Relaxed structures from a DFT study of these cases:
- HfCl4 adsorbed on a full inhibitor layer of 1-hexene (bound by BuCHCH2 → C6H11* + ½ H2; 3.4 per nm²) on bare W(110)
- HfCl4 adsorbed on a full inhibitor layer of 1-hexene (bound by BuCHCH2 → C6H11* + ½ H2; 3.4 per nm²), less one molecule per cell, on bare W(110)
- the reaction HfCl4 → HfCl3* + Cl* at a full inhibitor layer of 1-hexene (bound by BuCHCH2 → C6H11* + ½ H2; 3.4 per nm²), less one molecule per cell, on bare W(110)

They can include metastable forms and reference structures, such as a clean host or a free molecule. Learned potentials proposed many of the starting structures, and made any amorphous part.

A slab (C30Cl4H55HfW84), relaxed in r2SCAN+rVV10 with the first 42 atoms held:
174
Lattice="12.9382 0 0 -5.9863 11.47 0 0 0 27.5" pbc="T T F"
W 3.862 0.273 6
W 11.586 0.819 6
W 6.373 1.365 6
W 1.159 1.912 6
W 8.883 2.458 6
W 3.669 3.004 6
W -1.545 3.55 6
W 6.179 4.096 6
W 0.965 4.643 6
W 8.69 5.189 6
W 3.476 5.735 6
W -1.738 6.281 6
W 5.986 6.827 6
W 0.772 7.374 6
W 8.497 7.92 6
W 3.283 8.466 6
W -1.931 9.012 6
W 5.793 9.558 6
W 0.579 10.104 6
W -4.635 10.651 6
W 3.09 11.197 6
W 0 0 8.235
W 7.724 0.546 8.235
W 2.51 1.092 8.235
W 10.235 1.639 8.235
W 5.021 2.185 8.235
W -0.193 2.731 8.235
W 7.531 3.277 8.235
W 2.317 3.823 8.235
W 10.042 4.37 8.235
W 4.828 4.916 8.235
W -0.386 5.462 8.235
W 7.338 6.008 8.235
W 2.124 6.554 8.235
W -3.09 7.101 8.235
W 4.635 7.647 8.235
W -0.579 8.193 8.235
W 7.145 8.739 8.235
W 1.931 9.285 8.235
W -3.283 9.832 8.235
W 4.441 10.378 8.235
W -0.772 10.924 8.235
W 3.877 0.281 10.487
W 11.589 0.804 10.476
W 6.378 1.373 10.466
W 1.163 1.915 10.472
W 8.88 2.464 10.479
W 3.663 2.998 10.464
W -1.536 3.558 10.476
W 6.175 4.08 10.472
W 0.971 4.662 10.463
W 8.687 5.181 10.487
W 3.471 5.729 10.451
W -1.741 6.273 10.469
W 5.988 6.841 10.486
W 0.753 7.362 10.481
W 8.495 7.909 10.464
W 3.286 8.457 10.499
W -1.933 9.007 10.465
W 5.794 9.561 10.464
W 0.572 10.105 10.482
W -4.644 10.646 10.484
W 3.091 11.205 10.465
W 7.76 0.564 12.627
W 10.319 1.666 12.61
W -0.153 2.758 12.613
W 2.334 3.792 12.624
W 4.811 4.928 12.588
W 7.267 5.98 12.642
W -3.128 7.1 12.628
W 1.924 9.307 12.612
W -3.27 9.817 12.603
W 0.013 0.026 12.683
W 2.514 1.02 12.667
W 5.051 2.207 12.726
W 7.575 3.286 12.748
W 10.011 4.377 12.698
W -0.41 5.423 12.743
W 4.628 7.619 12.67
W -0.533 8.182 12.667
W 7.149 8.744 12.732
W 4.423 10.369 12.73
W -0.796 10.884 12.67
W 2.115 6.59 12.761
C 3.973 3.635 14.32
C -4.032 8.494 14.329
C 2.695 10.67 14.353
C 10.931 0.311 14.506
C 0.437 6.696 14.507
H 8.109 0.175 14.596
C 4.118 1.161 14.562
H 10.387 1.32 14.582
H 2.852 3.646 14.605
C 6.678 7.425 14.577
H -3.504 7.505 14.606
H 0.269 0.332 14.702
H 2.973 1.133 14.666
C 8.624 3.957 14.711
H 9.759 4.098 14.71
H 4.425 4.568 14.735
H 7.24 6.44 14.665
H -0.148 7.652 14.72
H -3.422 9.334 14.748
H -1.128 10.525 14.739
H 4.49 7.076 14.82
H 2.107 9.855 14.831
C 4.671 2.464 14.861
C -0.297 5.459 14.935
C 1.878 6.834 14.902
C 7.543 8.551 14.865
C 4.075 10.674 14.866
H 8.253 4.884 15.149
H -0.638 2.587 15.227
C 4.721 0.008 15.337
C 12.232 0.442 15.284
H 0.433 4.727 15.292
C 5.408 7.345 15.405
H 2.127 7.789 15.363
H 8.836 1.902 15.46
H 2.222 6.01 15.534
H 5.457 2.594 15.598
H -2.135 6.351 15.611
H 7.297 9.263 15.646
H 5.718 0.294 15.685
C 8.354 2.853 15.656
H 4.343 10.01 15.681
H 5.22 8.328 15.844
C -0.58 1.788 15.988
C -1.379 5.643 15.975
H 6.309 11.096 16.011
H -1.906 4.691 16.124
H 5.639 5.312 16.073
H 1.574 1.862 16.153
H -3.157 10.884 16.176
C 5.513 6.303 16.524
H -1.601 8.948 16.497
C -2.128 11.044 16.523
H 11.477 1.927 16.626
C 7.549 2.915 16.729
C 0.695 1.932 16.799
H 7.066 3.858 16.983
H 7.64 6.472 16.962
H 7.613 0.83 17.139
H 4.568 6.277 17.077
H 3.811 0.41 17.232
H -0.325 7.063 17.215
C -1.598 9.79 17.196
H 0.731 2.9 17.304
C -0.858 6.113 17.334
C 6.678 6.567 17.472
H -0.569 9.931 17.536
H 0.771 1.152 17.561
C 7.279 1.753 17.63
H -0.116 5.395 17.704
H 6.199 1.649 17.798
H 6.631 7.574 17.893
Cl 2.332 9.412 17.871
H -2.732 6.983 17.991
H -2.202 9.507 18.06
H 9.808 0.916 18.326
H 9.859 2.668 18.293
H 6.673 5.859 18.303
C -1.986 6.266 18.347
H -2.501 5.314 18.503
Cl 5.925 10.235 18.734
C 9.491 1.815 18.867
C 7.976 1.858 18.994
H -1.623 6.615 19.316
H 7.67 2.785 19.49
Hf 3.936 9.362 19.528
H 7.63 1.037 19.631
H 9.985 1.819 19.84
Cl 4.267 7.169 20.14
Cl 3.226 10.526 21.383

A slab (C30Cl4H55HfW84), relaxed in r2SCAN+rVV10 with the first 42 atoms held:
174
Lattice="12.9382 0 0 -5.9863 11.47 0 0 0 27.5" pbc="T T F"
W 3.862 0.273 6
W 11.586 0.819 6
W 6.373 1.365 6
W 1.159 1.912 6
W 8.883 2.458 6
W 3.669 3.004 6
W -1.545 3.55 6
W 6.179 4.096 6
W 0.965 4.643 6
W 8.69 5.189 6
W 3.476 5.735 6
W -1.738 6.281 6
W 5.986 6.827 6
W 0.772 7.374 6
W 8.497 7.92 6
W 3.283 8.466 6
W -1.931 9.012 6
W 5.793 9.558 6
W 0.579 10.104 6
W -4.635 10.651 6
W 3.09 11.197 6
W 0 0 8.235
W 7.724 0.546 8.235
W 2.51 1.092 8.235
W 10.235 1.639 8.235
W 5.021 2.185 8.235
W -0.193 2.731 8.235
W 7.531 3.277 8.235
W 2.317 3.823 8.235
W 10.042 4.37 8.235
W 4.828 4.916 8.235
W -0.386 5.462 8.235
W 7.338 6.008 8.235
W 2.124 6.554 8.235
W -3.09 7.101 8.235
W 4.635 7.647 8.235
W -0.579 8.193 8.235
W 7.145 8.739 8.235
W 1.931 9.285 8.235
W -3.283 9.832 8.235
W 4.441 10.378 8.235
W -0.772 10.924 8.235
W 3.877 0.281 10.487
W 11.588 0.804 10.476
W 6.377 1.373 10.467
W 1.163 1.915 10.472
W 8.88 2.464 10.479
W 3.662 2.998 10.465
W -1.536 3.558 10.476
W 6.175 4.08 10.472
W 0.971 4.662 10.463
W 8.687 5.181 10.487
W 3.471 5.73 10.452
W -1.741 6.273 10.469
W 5.987 6.841 10.485
W 0.753 7.362 10.481
W 8.496 7.909 10.464
W 3.286 8.457 10.498
W -1.932 9.007 10.466
W 5.795 9.562 10.465
W 0.572 10.105 10.482
W -4.643 10.646 10.483
W 3.091 11.205 10.465
W 7.761 0.564 12.626
W 10.319 1.667 12.61
W -0.154 2.758 12.612
W 2.333 3.792 12.624
W 4.811 4.928 12.588
W 7.266 5.979 12.64
W -3.128 7.1 12.628
W 1.923 9.307 12.612
W -3.269 9.816 12.603
W 0.012 0.025 12.683
W 2.512 1.019 12.666
W 5.05 2.208 12.727
W 7.575 3.287 12.748
W 10.01 4.377 12.7
W -0.411 5.422 12.743
W 4.628 7.619 12.67
W -0.533 8.182 12.668
W 7.15 8.744 12.734
W 4.423 10.369 12.73
W -0.796 10.885 12.672
W 2.115 6.59 12.761
C 3.973 3.633 14.321
C -4.033 8.493 14.328
C 2.699 10.67 14.352
C 10.936 0.311 14.503
C 0.435 6.694 14.508
H 8.113 0.174 14.596
C 4.12 1.159 14.561
H 10.391 1.32 14.579
H 2.852 3.643 14.605
C 6.678 7.425 14.579
H -3.505 7.504 14.606
H 0.273 0.332 14.696
H 2.976 1.126 14.666
C 8.624 3.948 14.713
H 9.756 4.105 14.713
H 4.424 4.567 14.736
H 7.239 6.44 14.663
H -0.151 7.649 14.721
H -3.422 9.334 14.745
H -1.109 10.526 14.725
H 4.491 7.073 14.823
H 2.112 9.853 14.828
C 4.672 2.462 14.861
C -0.297 5.456 14.936
C 1.876 6.834 14.903
C 7.543 8.551 14.866
C 4.08 10.673 14.864
H 8.24 4.871 15.148
H -0.618 2.589 15.206
C 4.733 0.006 15.328
C 12.237 0.445 15.279
H 0.435 4.725 15.292
C 5.409 7.343 15.408
H 2.123 7.79 15.361
H 8.851 1.895 15.468
H 2.221 6.012 15.537
H 5.459 2.591 15.597
H -2.137 6.342 15.614
H 7.297 9.263 15.647
H 5.728 0.299 15.674
C 8.363 2.844 15.66
H 4.348 10.012 15.68
H 5.217 8.326 15.847
C -0.574 1.796 15.974
C -1.378 5.636 15.977
H 6.315 11.104 16.012
H -1.903 4.683 16.126
H 5.644 5.31 16.076
H 1.579 1.854 16.166
H -3.138 10.861 16.164
C 5.519 6.301 16.527
H -1.564 8.933 16.454
C -2.11 11.024 16.511
H 11.477 1.946 16.601
C 7.554 2.903 16.731
C 0.692 1.938 16.799
H 7.063 3.842 16.981
H 7.647 6.472 16.957
H 7.616 0.816 17.142
H 4.576 6.274 17.084
H 3.827 0.381 17.229
H -0.324 7.058 17.214
C -1.57 9.765 17.167
H 0.729 2.91 17.295
C -0.856 6.108 17.335
C 6.687 6.566 17.47
H -0.542 9.91 17.51
H 0.751 1.164 17.569
C 7.287 1.741 17.634
H -0.114 5.391 17.706
H 6.208 1.64 17.807
H 6.642 7.574 17.891
Cl 2.365 9.372 17.884
H -2.734 6.971 17.987
H -2.172 9.464 18.025
H 9.812 0.89 18.305
H 9.878 2.643 18.289
H 6.686 5.858 18.301
C -1.983 6.262 18.348
H -2.492 5.308 18.515
Cl 5.951 10.235 18.75
C 9.507 1.787 18.857
C 7.993 1.842 18.994
H -1.621 6.623 19.313
H 7.697 2.772 19.491
Hf 3.967 9.35 19.544
H 7.645 1.024 19.633
H 10.006 1.776 19.827
Cl 4.313 7.166 20.175
Cl 3.244 10.521 21.389

A slab (C30H55W84), relaxed in r2SCAN+rVV10 with the first 42 atoms held:
169
Lattice="12.9382 0 0 -5.9863 11.47 0 0 0 30" pbc="T T F"
W 3.862 0.273 6
W 11.586 0.819 6
W 6.373 1.365 6
W 1.159 1.912 6
W 8.883 2.458 6
W 3.669 3.004 6
W -1.545 3.55 6
W 6.179 4.096 6
W 0.965 4.643 6
W 8.69 5.189 6
W 3.476 5.735 6
W -1.738 6.281 6
W 5.986 6.827 6
W 0.772 7.374 6
W 8.497 7.92 6
W 3.283 8.466 6
W -1.931 9.012 6
W 5.793 9.558 6
W 0.579 10.104 6
W -4.635 10.651 6
W 3.09 11.197 6
W 0 0 8.235
W 7.724 0.546 8.235
W 2.51 1.092 8.235
W 10.235 1.639 8.235
W 5.021 2.185 8.235
W -0.193 2.731 8.235
W 7.531 3.277 8.235
W 2.317 3.823 8.235
W 10.042 4.37 8.235
W 4.828 4.916 8.235
W -0.386 5.462 8.235
W 7.338 6.008 8.235
W 2.124 6.554 8.235
W -3.09 7.101 8.235
W 4.635 7.647 8.235
W -0.579 8.193 8.235
W 7.145 8.739 8.235
W 1.931 9.285 8.235
W -3.283 9.832 8.235
W 4.441 10.378 8.235
W -0.772 10.924 8.235
W 3.876 0.281 10.486
W 11.588 0.804 10.477
W 6.377 1.373 10.466
W 1.163 1.915 10.473
W 8.88 2.463 10.478
W 3.663 2.998 10.464
W -1.536 3.557 10.474
W 6.175 4.08 10.47
W 0.972 4.662 10.462
W 8.687 5.181 10.486
W 3.471 5.731 10.452
W -1.742 6.273 10.469
W 5.988 6.841 10.485
W 0.753 7.362 10.481
W 8.496 7.909 10.463
W 3.285 8.457 10.498
W -1.933 9.008 10.466
W 5.793 9.561 10.466
W 0.572 10.105 10.481
W -4.644 10.646 10.484
W 3.091 11.205 10.466
W 7.761 0.565 12.624
W 10.32 1.668 12.613
W -0.154 2.758 12.613
W 2.334 3.792 12.624
W 4.811 4.927 12.586
W 7.267 5.978 12.638
W -3.129 7.101 12.628
W 1.923 9.307 12.61
W -3.271 9.817 12.605
W 0.015 0.028 12.682
W 2.513 1.018 12.669
W 5.052 2.207 12.724
W 7.574 3.287 12.746
W 10.008 4.376 12.697
W -0.41 5.421 12.741
W 4.63 7.618 12.674
W -0.535 8.183 12.668
W 7.151 8.744 12.73
W 4.422 10.37 12.734
W -0.796 10.883 12.67
W 2.113 6.592 12.762
C 3.976 3.634 14.321
C -4.043 8.494 14.332
C 2.686 10.676 14.351
C 10.924 0.311 14.513
C 0.432 6.692 14.508
H 8.105 0.185 14.593
C 4.135 1.158 14.564
H 10.384 1.321 14.584
H 2.856 3.641 14.607
C 6.663 7.427 14.57
H -3.517 7.506 14.61
H 0.255 0.324 14.719
H 2.993 1.113 14.675
C 8.612 3.962 14.709
H 9.744 4.13 14.703
H 4.429 4.567 14.735
H 7.216 6.441 14.671
H -0.156 7.645 14.72
H -1.086 10.527 14.728
H 4.468 7.067 14.76
H -3.434 9.335 14.75
H 2.093 9.862 14.825
C 4.681 2.465 14.86
C -0.3 5.452 14.933
C 1.872 6.832 14.905
C 7.528 8.555 14.861
C 4.063 10.675 14.869
H 8.228 4.886 15.144
H -0.653 2.581 15.249
C 4.767 0.012 15.327
C 12.22 0.437 15.299
H 0.431 4.721 15.291
C 5.373 7.358 15.364
H 2.117 7.787 15.369
H 8.885 1.925 15.491
H 2.216 6.006 15.533
H 5.769 0.311 15.648
H 5.468 2.599 15.595
H -2.137 6.346 15.603
H 7.279 9.269 15.638
C 8.379 2.866 15.674
H 4.321 10.019 15.693
H 5.164 8.345 15.78
C -0.59 1.782 16.007
C -1.389 5.629 15.965
H 6.29 11.09 16.027
H 1.565 1.86 16.145
H -1.922 4.679 16.099
H 5.67 5.351 16.078
H -3.074 10.849 16.215
C 5.441 6.335 16.502
H -1.476 8.95 16.499
C -2.041 11.035 16.535
H 11.472 1.92 16.654
C 0.695 1.924 16.804
C 7.585 2.926 16.755
H 7.072 3.858 16.993
H 4.456 6.255 16.973
H 7.497 6.712 17.107
H 3.899 0.402 17.242
H -0.326 7.018 17.233
C -1.462 9.795 17.195
H 7.846 0.88 17.277
H 0.736 2.888 17.315
C -0.88 6.078 17.335
C 6.495 6.693 17.543
H -0.422 9.957 17.494
H 0.785 1.138 17.559
H 6.278 1.539 17.728
C 7.352 1.775 17.678
H -0.16 5.342 17.711
H -2.737 6.993 17.974
H 6.302 7.679 17.974
H -2.026 9.504 18.082
C -2.022 6.245 18.329
H 6.503 5.967 18.358
H -2.57 5.307 18.453
C 7.842 2.027 19.106
H 8.918 2.228 19.079
H -1.669 6.563 19.313
H 7.37 2.938 19.49
H 2.045 11.414 19.674
C 7.546 0.856 20.032
H 6.473 0.659 20.082
H 7.899 1.044 21.047

A slab (C30H55W84), relaxed in r2SCAN+rVV10 with the first 42 atoms held:
169
Lattice="12.9382 0 0 -5.9863 11.47 0 0 0 30" pbc="T T F"
W 3.862 0.273 6
W 11.586 0.819 6
W 6.373 1.365 6
W 1.159 1.912 6
W 8.883 2.458 6
W 3.669 3.004 6
W -1.545 3.55 6
W 6.179 4.096 6
W 0.965 4.643 6
W 8.69 5.189 6
W 3.476 5.735 6
W -1.738 6.281 6
W 5.986 6.827 6
W 0.772 7.374 6
W 8.497 7.92 6
W 3.283 8.466 6
W -1.931 9.012 6
W 5.793 9.558 6
W 0.579 10.104 6
W -4.635 10.651 6
W 3.09 11.197 6
W 0 0 8.235
W 7.724 0.546 8.235
W 2.51 1.092 8.235
W 10.235 1.639 8.235
W 5.021 2.185 8.235
W -0.193 2.731 8.235
W 7.531 3.277 8.235
W 2.317 3.823 8.235
W 10.042 4.37 8.235
W 4.828 4.916 8.235
W -0.386 5.462 8.235
W 7.338 6.008 8.235
W 2.124 6.554 8.235
W -3.09 7.101 8.235
W 4.635 7.647 8.235
W -0.579 8.193 8.235
W 7.145 8.739 8.235
W 1.931 9.285 8.235
W -3.283 9.832 8.235
W 4.441 10.378 8.235
W -0.772 10.924 8.235
W 3.876 0.281 10.487
W 11.589 0.804 10.477
W 6.377 1.373 10.465
W 1.164 1.915 10.473
W 8.88 2.463 10.477
W 3.663 2.998 10.465
W -1.535 3.558 10.476
W 6.175 4.08 10.47
W 0.971 4.662 10.463
W 8.687 5.181 10.486
W 3.471 5.73 10.452
W -1.741 6.273 10.47
W 5.988 6.841 10.485
W 0.753 7.362 10.481
W 8.496 7.909 10.464
W 3.284 8.457 10.498
W -1.933 9.008 10.466
W 5.793 9.561 10.466
W 0.573 10.105 10.481
W -4.644 10.646 10.485
W 3.091 11.205 10.465
W 7.76 0.565 12.625
W 10.32 1.666 12.61
W -0.151 2.756 12.616
W 2.335 3.792 12.626
W 4.811 4.927 12.586
W 7.268 5.978 12.638
W -3.129 7.101 12.629
W 1.922 9.308 12.61
W -3.271 9.818 12.607
W 0.016 0.024 12.679
W 2.515 1.018 12.671
W 5.053 2.208 12.724
W 7.575 3.287 12.746
W 10.01 4.377 12.696
W -0.41 5.422 12.742
W 4.629 7.619 12.672
W -0.535 8.182 12.667
W 7.15 8.742 12.732
W 4.421 10.37 12.733
W -0.795 10.885 12.671
W 2.113 6.591 12.761
C 3.981 3.634 14.323
C -4.043 8.495 14.333
C 2.686 10.676 14.352
C 10.923 0.314 14.512
C 0.43 6.694 14.51
H 8.104 0.184 14.592
C 4.14 1.159 14.565
H 10.383 1.324 14.582
H 2.86 3.64 14.609
C 6.667 7.424 14.574
H -3.516 7.507 14.611
H 0.254 0.294 14.725
H 2.998 1.115 14.676
C 8.611 3.957 14.709
H 9.745 4.123 14.699
H 4.432 4.568 14.736
H 7.221 6.439 14.675
H -0.157 7.648 14.721
H -1.078 10.529 14.731
H 4.473 7.06 14.761
H -3.434 9.337 14.753
H 2.094 9.863 14.828
C 4.687 2.466 14.861
C -0.301 5.455 14.935
C 1.871 6.834 14.905
C 7.528 8.554 14.863
C 4.064 10.678 14.869
H 8.231 4.882 15.144
H -0.596 2.587 15.183
C 4.77 0.013 15.329
C 12.22 0.445 15.298
H 0.429 4.725 15.293
C 5.375 7.354 15.367
H 2.118 7.788 15.368
H 8.868 1.915 15.485
H 2.215 6.008 15.533
H 5.474 2.599 15.596
H -2.141 6.346 15.601
H 7.277 9.269 15.639
H 5.77 0.314 15.656
C 8.382 2.865 15.679
H 4.324 10.021 15.692
H 5.164 8.341 15.78
C -0.571 1.808 15.965
C -1.392 5.631 15.965
H -1.925 4.681 16.099
H 5.679 5.348 16.086
H 6.276 11.119 16.051
H 1.581 1.816 16.167
H -3.076 10.853 16.21
C 5.444 6.332 16.507
H -1.491 8.946 16.493
C -2.044 11.034 16.534
H 11.479 1.989 16.583
C 0.694 1.943 16.793
C 7.611 2.936 16.776
H 7.123 3.878 17.027
H 4.458 6.249 16.974
H 7.496 6.723 17.117
H 3.897 0.399 17.243
H -0.327 7.02 17.231
C -1.471 9.789 17.19
H 7.778 0.872 17.265
H 0.755 2.928 17.259
C -0.887 6.085 17.336
H -0.43 9.946 17.488
H 0.731 1.191 17.587
C 6.493 6.698 17.551
C 7.4 1.797 17.72
H -0.173 5.346 17.72
H 6.326 1.648 17.894
H -2.743 7.013 17.958
H 6.293 7.684 17.98
H -2.036 9.501 18.078
H 9.944 2.814 18.304
C -2.032 6.266 18.324
H 6.503 5.973 18.367
H 9.972 1.068 18.545
H -2.584 5.331 18.457
C 9.608 2.011 18.964
C 8.091 2.001 19.078
H -1.681 6.592 19.305
H 7.745 2.943 19.516
H 7.775 1.206 19.761
H 10.083 2.152 19.937

A slab (C30Cl4H55HfW84), relaxed in r2SCAN+rVV10 with the first 42 atoms held:
174
Lattice="12.9382 0 0 -5.9863 11.47 0 0 0 27.5" pbc="T T F"
W 3.862 0.273 6
W 11.586 0.819 6
W 6.373 1.365 6
W 1.159 1.912 6
W 8.883 2.458 6
W 3.669 3.004 6
W -1.545 3.55 6
W 6.179 4.096 6
W 0.965 4.643 6
W 8.69 5.189 6
W 3.476 5.735 6
W -1.738 6.281 6
W 5.986 6.827 6
W 0.772 7.374 6
W 8.497 7.92 6
W 3.283 8.466 6
W -1.931 9.012 6
W 5.793 9.558 6
W 0.579 10.104 6
W -4.635 10.651 6
W 3.09 11.197 6
W 0 0 8.235
W 7.724 0.546 8.235
W 2.51 1.092 8.235
W 10.235 1.639 8.235
W 5.021 2.185 8.235
W -0.193 2.731 8.235
W 7.531 3.277 8.235
W 2.317 3.823 8.235
W 10.042 4.37 8.235
W 4.828 4.916 8.235
W -0.386 5.462 8.235
W 7.338 6.008 8.235
W 2.124 6.554 8.235
W -3.09 7.101 8.235
W 4.635 7.647 8.235
W -0.579 8.193 8.235
W 7.145 8.739 8.235
W 1.931 9.285 8.235
W -3.283 9.832 8.235
W 4.441 10.378 8.235
W -0.772 10.924 8.235
W 3.878 0.278 10.48
W 11.596 0.808 10.495
W 6.381 1.379 10.45
W 1.161 1.907 10.478
W 8.885 2.462 10.487
W 3.666 2.997 10.462
W -1.538 3.548 10.48
W 6.181 4.079 10.466
W 0.953 4.652 10.471
W 8.688 5.183 10.486
W 3.461 5.738 10.458
W -1.743 6.282 10.465
W 5.988 6.843 10.478
W 0.752 7.358 10.488
W 8.495 7.915 10.464
W 3.28 8.459 10.5
W -1.938 9 10.461
W 5.794 9.561 10.47
W 0.574 10.103 10.476
W -4.646 10.651 10.489
W 3.091 11.206 10.463
W 7.757 0.559 12.621
W 10.325 1.667 12.632
W 2.39 3.787 12.576
W 4.839 4.929 12.574
W 7.273 5.985 12.634
W -3.114 7.107 12.634
W 1.909 9.269 12.6
W -3.272 9.838 12.602
W -0.795 10.909 12.602
W 0.02 0.036 12.694
W 2.508 1.028 12.685
W 5.057 2.186 12.735
W -0.153 2.787 12.684
W 10.001 4.392 12.686
W -0.38 5.402 12.705
W 2.098 6.551 12.742
W 4.616 7.611 12.655
W -0.583 8.232 12.699
W 7.16 8.73 12.731
W 4.419 10.366 12.725
W 7.577 3.277 12.752
C 4.013 3.702 14.295
C -3.993 8.479 14.332
C 2.642 10.669 14.311
H 8.075 0.181 14.585
C 10.899 0.236 14.576
C 3.99 1.266 14.64
H 10.397 1.254 14.63
H 2.914 3.734 14.593
C 6.723 7.399 14.58
H -3.436 7.503 14.618
H 2.842 1.395 14.68
C 8.577 3.99 14.705
C 0.105 4.31 14.746
H 9.664 4.333 14.716
H 4.496 4.628 14.696
C 0.504 5.75 14.748
H 7.289 6.421 14.666
H 2.162 7.314 14.684
H 0.968 3.633 14.844
H 4.543 7.028 14.758
H -3.397 9.32 14.764
H 2.044 9.848 14.768
C 4.665 2.516 14.852
C 7.583 8.522 14.866
C 4.001 10.621 14.858
H -5.856 11.284 14.872
H 8.07 4.855 15.136
H -0.361 6.335 15.111
C 1.824 6.336 15.158
Cl -0.409 8.661 15.231
H -2.081 10.701 15.343
C 12.191 0.301 15.388
H -1.575 3.113 15.395
H 2.629 5.659 15.421
C 5.439 7.315 15.378
H -0.452 1.342 15.511
H 9.138 2.033 15.531
H 5.466 0.004 15.557
C 4.383 0.174 15.611
H 5.445 2.619 15.598
H 7.337 9.227 15.647
H 4.193 9.906 15.643
C 8.462 2.87 15.663
C -0.951 3.929 15.777
H 5.214 8.295 15.802
H -1.633 4.774 15.932
H 5.768 5.306 16.072
C 5.519 6.282 16.506
C 7.61 2.784 16.695
H 5.847 10.063 16.679
C 6.122 11.116 16.772
H 0.36 2.694 16.944
H 6.923 3.607 16.896
C 3.992 0.529 17.049
H 4.539 6.182 16.979
Hf 0.884 7.252 16.976
H -4.689 10.772 17.009
H 2.94 0.831 17.057
C -0.358 3.505 17.115
H 7.57 6.694 17.132
H 6.757 0.89 17.186
H 11.284 0.116 17.319
H 4.558 1.408 17.374
H 0.226 4.319 17.548
H 8.454 1.032 17.566
C 7.507 1.586 17.587
C 6.563 6.649 17.555
Cl 1.975 9.251 17.568
C -5.523 11.217 17.561
H 10.867 2.295 17.672
H -2.33 9.956 17.708
H 0.724 0.784 17.775
Cl -1.229 6.835 17.97
H 6.343 7.623 18
H -0.714 10.561 18.047
C -1.769 10.844 18.013
C -1.433 3.074 18.1
H 10.857 3.916 18.35
Cl 2.179 5.88 18.399
H 6.573 5.913 18.36
H 7.335 10.691 18.513
C 7.128 1.93 19.026
H 6.171 2.465 19.02
H -1.004 2.693 19.029
H -2.078 11.106 19.027
H 8.373 3.701 19.184
H 6.958 1.003 19.581
C 8.183 2.773 19.729
H 9.131 2.234 19.794
H 7.876 3.036 20.743

A slab (C24Cl4H44HfW84), relaxed in r2SCAN+rVV10 with the first 42 atoms held:
157
Lattice="12.9382 0 0 -5.9863 11.47 0 0 0 27.5" pbc="T T F"
W 3.862 0.273 6
W 11.586 0.819 6
W 6.373 1.365 6
W 1.159 1.912 6
W 8.883 2.458 6
W 3.669 3.004 6
W -1.545 3.55 6
W 6.179 4.096 6
W 0.965 4.643 6
W 8.69 5.189 6
W 3.476 5.735 6
W -1.738 6.281 6
W 5.986 6.827 6
W 0.772 7.374 6
W 8.497 7.92 6
W 3.283 8.466 6
W -1.931 9.012 6
W 5.793 9.558 6
W 0.579 10.104 6
W -4.635 10.651 6
W 3.09 11.197 6
W 0 0 8.235
W 7.724 0.546 8.235
W 2.51 1.092 8.235
W 10.235 1.639 8.235
W 5.021 2.185 8.235
W -0.193 2.731 8.235
W 7.531 3.277 8.235
W 2.317 3.823 8.235
W 10.042 4.37 8.235
W 4.828 4.916 8.235
W -0.386 5.462 8.235
W 7.338 6.008 8.235
W 2.124 6.554 8.235
W -3.09 7.101 8.235
W 4.635 7.647 8.235
W -0.579 8.193 8.235
W 7.145 8.739 8.235
W 1.931 9.285 8.235
W -3.283 9.832 8.235
W 4.441 10.378 8.235
W -0.772 10.924 8.235
W 3.873 0.28 10.486
W 11.581 0.806 10.485
W 6.371 1.359 10.455
W 1.16 1.914 10.472
W 8.877 2.459 10.474
W 3.664 2.995 10.465
W -1.543 3.555 10.477
W 6.187 4.086 10.478
W 0.976 4.66 10.457
W 8.694 5.19 10.477
W 3.477 5.729 10.455
W -1.736 6.284 10.453
W 5.989 6.845 10.484
W 0.76 7.364 10.477
W 8.492 7.909 10.471
W 3.287 8.458 10.503
W -1.932 9.009 10.465
W 5.79 9.563 10.472
W 0.572 10.104 10.482
W -4.648 10.646 10.485
W 3.09 11.203 10.477
W 7.741 0.559 12.634
W -0.157 2.756 12.613
W 7.555 3.281 12.647
W 2.34 3.79 12.627
W 10.033 4.374 12.64
W 4.819 4.921 12.594
W -3.118 7.097 12.626
W 1.923 9.303 12.615
W -3.279 9.812 12.606
W 0 0.032 12.686
W 2.508 1.019 12.665
W 10.287 1.7 12.664
W 5.046 2.189 12.725
W -0.396 5.425 12.705
W 7.288 5.945 12.684
W 4.637 7.61 12.677
W -0.534 8.178 12.666
W 7.146 8.734 12.731
W 4.419 10.389 12.745
W -0.8 10.882 12.674
W 2.114 6.581 12.765
C 3.989 3.621 14.326
C -4.045 8.487 14.33
C 2.68 10.671 14.348
C 10.895 0.335 14.543
C 0.401 6.654 14.535
H 8.104 0.184 14.598
C 4.124 1.146 14.569
H 2.87 3.634 14.615
C 6.678 7.394 14.574
H -3.518 7.507 14.612
H 0.233 0.341 14.694
H 2.98 1.138 14.667
H 10.319 1.33 14.654
H 4.445 4.552 14.741
H 7.252 6.4 14.685
H -0.171 7.613 14.746
H -3.443 9.33 14.749
H -1.125 10.506 14.736
H 4.485 7.028 14.762
H 2.082 9.849 14.803
C 4.688 2.447 14.866
C -0.353 5.416 14.895
C 1.847 6.756 14.911
C 7.526 8.533 14.863
C 4.047 10.684 14.896
H -0.62 2.594 15.243
C 12.209 0.454 15.298
H 0.344 4.671 15.287
C -1.293 11.447 15.348
C 5.388 7.316 15.371
H 2.122 7.706 15.363
H 2.179 5.925 15.537
H -2.171 6.386 15.473
H 5.455 2.571 15.624
H 7.271 9.24 15.645
H 5.676 0.252 15.746
H -2.184 4.656 15.725
H 4.338 9.969 15.661
C -1.548 5.551 15.811
H 5.177 8.299 15.797
C -0.563 1.796 16.002
H 6.304 11.103 16.017
H 1.593 1.813 16.119
H 5.744 5.317 16.092
H -3.237 10.89 16.07
H -1.743 8.882 16.396
C 5.459 6.29 16.508
C -2.223 10.993 16.477
H 11.512 1.96 16.657
C 0.732 1.905 16.786
Cl 8.395 1.64 16.921
H 4.463 6.173 16.947
C -1.789 9.692 17.132
H 3.707 0.331 17.215
H 7.469 6.79 17.162
H 0.808 2.869 17.293
C -1.181 5.766 17.279
H -0.539 6.652 17.364
H 0.805 1.119 17.542
H -0.58 4.919 17.629
C 6.464 6.693 17.579
Cl 1.998 9.279 17.581
H -0.797 9.781 17.579
H -3.002 6.794 17.844
H -2.484 9.39 17.917
H 6.195 7.653 18.028
H 9.874 5.049 18.074
C -2.416 5.925 18.156
Hf 2.99 11.272 18.2
H 6.507 5.948 18.376
Cl 5.257 10.983 18.554
H -2.158 6.057 19.208
Cl 8.102 0.258 20.277
